Relaxed point defects in LiTaS2 (P63/mmc)

Each is one defect in a periodic cell, named by the atoms that it adds and removes. Nearby atoms may have rearranged, and its site needn't be the most stable one. Unless it was free, the lattice is the bulk crystal's, which may come from another functional.

One interstitial H atom (HLi6S12Ta6), relaxed in r2SCAN with the lattice free:
25
Lattice="-5.0055 -2.8995 0 5.0059 -2.9002 0.0002 0.0002 -0.0004 13.1538" pbc="T T T"
S -1.678 -4.825 1.718
S 0.005 -1.95 1.659
S -3.32 -1.923 1.719
H 0.006 -5.796 3.327
Ta 0.002 -3.755 3.327
Ta -1.617 -1.009 3.327
Ta 1.629 -1.01 3.327
S -1.678 -4.825 4.937
S -3.32 -1.923 4.936
S 0.005 -1.95 4.996
Li 0.012 -5.778 6.66
Li -1.686 -2.906 6.672
Li 1.696 -2.903 6.677
S -3.334 -3.865 8.323
S 0.005 -3.864 8.322
S -1.661 -0.965 8.322
Ta -1.663 -4.833 9.904
Ta -3.332 -1.932 9.904
Ta 0.005 -1.933 9.904
S -3.334 -3.864 11.486
S 0.005 -3.864 11.486
S -1.662 -0.965 11.486
Li 0.01 -5.777 13.149
Li -1.687 -2.902 13.135
Li 1.693 -2.901 13.13
